Relaxed crystal structures

ZnSe (Pbam), relaxed in r2SCAN+rVV10:
{"group": "Pbam", "cell": {"a": 6.566, "b": 27.663, "c": 3.992}, "sites": [["Zn", "4g", 0.8408, 0.0462, 0], ["Se", "4g", 0.2155, 0.0423, 0], ["Zn", "4h", 0.3368, 0.0831, 0.5], ["Se", "4h", 0.7093, 0.085, 0.5], ["Zn", "4h", 0.8388, 0.1679, 0.5], ["Se", "4h", 0.2116, 0.1666, 0.5], ["Zn", "4g", 0.3379, 0.208, 0], ["Se", "4g", 0.7113, 0.2089, 0]]}

ZnSe2 (P42/m), relaxed in r2SCAN+rVV10:
{"group": "P4_2/m", "cell": {"a": 5.067, "c": 5.943}, "sites": [["Zn", "2e", 0, 0, 0.25], ["Se", "4j", 0.3475, 0.1792, 0]]}

ZnSe (P-3m1), relaxed in r2SCAN+rVV10:
{"group": "P-3m1", "cell": {"a": 11.89, "c": 6.539}, "sites": [["Zn", "6i", 0.4331, 0.5669, 0.8174], ["Se", "6i", 0.4441, 0.5559, 0.2006], ["Zn", "6i", 0.2414, 0.7586, 0.3721], ["Se", "6i", 0.211, 0.789, 0.7161]]}

ZnSe (P-3m1), relaxed in r2SCAN:
{"group": "P-3m1", "cell": {"a": 11.984, "c": 6.588}, "sites": [["Zn", "6i", 0.4332, 0.5668, 0.8166], ["Se", "6i", 0.4439, 0.5561, 0.1982], ["Zn", "6i", 0.2424, 0.7576, 0.3694], ["Se", "6i", 0.2126, 0.7874, 0.7117]]}

ZnSe (P-3m1), relaxed in r2SCAN+rVV10:
{"group": "P-3m1", "cell": {"a": 15.923, "c": 6.581}, "sites": [["Zn", "2d", "1/3", "2/3", 0.8271], ["Se", "2d", "1/3", "2/3", 0.2007], ["Zn", "6i", 0.417, 0.583, 0.3274], ["Se", "6i", 0.4166, 0.5834, 0.7004], ["Zn", "12j", 0.5829, 0.6788, 0.8274], ["Se", "12j", 0.583, 0.6678, 0.2041], ["Zn", "6i", 0.184, 0.816, 0.3792], ["Se", "6i", 0.1571, 0.8429, 0.7152]]}

ZnSe (P3), relaxed in r2SCAN+rVV10:
{"group": "P3", "cell": {"a": 17.355, "c": 6.54}, "sites": [["Zn", "3d", 0.1515, 0.8926, -0.0073], ["Se", "3d", 0.1592, 0.8951, 0.3717], ["Zn", "3d", 0.3159, 0.7897, -0.0007], ["Se", "3d", 0.317, 0.7899, 0.3735], ["Zn", "3d", 0.6326, 0.58, 0.0015], ["Se", "3d", 0.6324, 0.5798, 0.376], ["Zn", "3d", 0.7896, 0.4738, 0], ["Se", "3d", 0.7891, 0.4727, 0.3741], ["Zn", "3d", 0.2578, 0.1584, -0.0072], ["Se", "3d", 0.2642, 0.1576, 0.3718], ["Zn", "3d", 0.5789, 0.9475, -0.0011], ["Se", "3d", 0.5792, 0.9474, 0.3737], ["Zn", "1b", "1/3", "2/3", 0.5008], ["Se", "1b", "1/3", "2/3", 0.8742], ["Zn", "3d", 0.4914, 0.5608, 0.501], ["Se", "3d", 0.4918, 0.5615, 0.8748], ["Zn", "3d", 0.6496, 0.4568, 0.5018], ["Se", "3d", 0.6492, 0.4564, 0.8754], ["Zn", "3d", 0.965, 0.2456, 0.5102], ["Se", "3d", 0.9651, 0.2444, 0.881], ["Zn", "3d", 0.1535, 0.1755, 0.5472], ["Se", "3d", 0.1137, 0.1301, 0.8847], ["Zn", "3d", 0.5946, 0.8228, 0.4997], ["Se", "3d", 0.5965, 0.8245, 0.8739], ["Zn", "3d", 0.9112, 0.6124, 0.5], ["Se", "3d", 0.9121, 0.6142, 0.8741]]}

ZnSe (Pnnm), relaxed in r2SCAN+rVV10:
{"group": "Pnnm", "cell": {"a": 6.557, "b": 48.352, "c": 3.986}, "sites": [["Zn", "4g", 0.8406, 0.0264, 0], ["Se", "4g", 0.2157, 0.0242, 0], ["Zn", "4g", 0.8369, 0.4523, 0], ["Se", "4g", 0.2097, 0.4513, 0], ["Zn", "4g", 0.3391, 0.4039, 0], ["Se", "4g", 0.7122, 0.4045, 0], ["Zn", "4g", 0.338, 0.1193, 0], ["Se", "4g", 0.7117, 0.1196, 0], ["Zn", "4g", 0.8385, 0.1671, 0], ["Se", "4g", 0.2119, 0.1668, 0], ["Zn", "4g", 0.8382, 0.3094, 0], ["Se", "4g", 0.2117, 0.3093, 0], ["Zn", "4g", 0.3383, 0.2618, 0], ["Se", "4g", 0.7118, 0.2619, 0]]}
